Relaxed surfaces of Sr2Cu2ZrSe5 (C2/m)

Miller indices refer to the conventional cell with roughly a = 13.6 Å, b = 4.0 Å, c = 9.5 Å, beta = 115.8°. A slab's termination, or an adsorbate's site, needn't be the most stable one. Unless it was free, the lattice is the bulk crystal's, which may come from another functional.

A (10-1) slab (6 Cu, 15 Se, 6 Sr and 3 Zr atoms), relaxed in r2SCAN:
30
Lattice="4.0408 0 0 0 12.7076 0 0 0 28.7606" pbc="T T F"
Cu 0 6.156 8.104
Se 0 3.825 8.312
Se 2.02 7.315 8.368
Se 2.02 11.299 9.593
Zr 2.02 4.874 9.791
Sr 0 0.773 10.005
Sr 0 9.034 10.096
Se 2.02 2.628 11.295
Se 0 6.061 11.409
Cu 0 3.748 11.957
Cu 2.02 11.317 12.028
Se 2.02 9.011 12.805
Se 0 12.372 13
Sr 2.02 5.953 14.083
Se 0 3.698 14.38
Zr 0 10.052 14.38
Sr 2.02 1.443 14.678
Se 0 7.731 15.761
Se 2.02 11.093 15.956
Cu 2.02 8.786 16.733
Cu 0 3.647 16.804
Se 0 1.335 17.352
Se 2.02 4.767 17.465
Sr 0 11.069 18.665
Sr 0 6.622 18.756
Zr 2.02 2.522 18.97
Se 2.02 8.804 19.168
Se 2.02 0.081 20.393
Se 0 3.571 20.449
Cu 0 1.24 20.657

A (31-1) slab (8 Cu, 20 Se, 8 Sr and 4 Zr atoms), relaxed in r2SCAN:
40
Lattice="9.1033 0 0 -3.2935 8.5509 0 0 0 26.7022" pbc="T T F"
Se 5.665 2.18 8.114
Cu 7.941 2.433 8.363
Se 0.227 4.297 8.439
Sr 2.652 2.501 8.459
Se -0.011 0.425 8.783
Se 3.72 5.846 9.111
Se 0.386 7.987 9.19
Zr 3.257 8.462 9.188
Sr -2.161 5.993 9.331
Cu 1.404 5.894 9.908
Cu 5.476 2.312 10.541
Sr 0.073 2.593 11.309
Se 3.166 2.491 11.409
Se 6.403 0.366 11.726
Se 6.621 4.126 11.741
Zr 0.321 8.334 11.804
Se -2.319 7.933 12.124
Sr 4.108 5.687 12.29
Se 1.036 5.75 12.308
Cu -1.284 5.928 12.913
Cu 2.745 2.215 13.789
Se 0.424 2.393 14.394
Sr 6.456 2.456 14.412
Se 3.78 0.211 14.578
Zr -2.154 8.36 14.898
Se 3.943 4.018 14.961
Se 4.161 7.778 14.976
Se -1.705 5.653 15.294
Sr 1.387 5.55 15.393
Cu 5.087 5.832 16.161
Cu 0.056 2.249 16.795
Sr 3.621 2.151 17.371
Se 1.074 0.156 17.512
Zr 4.013 8.233 17.514
Se 6.844 2.297 17.591
Se 1.471 7.718 17.92
Sr -1.191 5.642 18.243
Se 1.234 3.846 18.263
Cu 2.623 5.71 18.339
Se 4.899 5.963 18.589
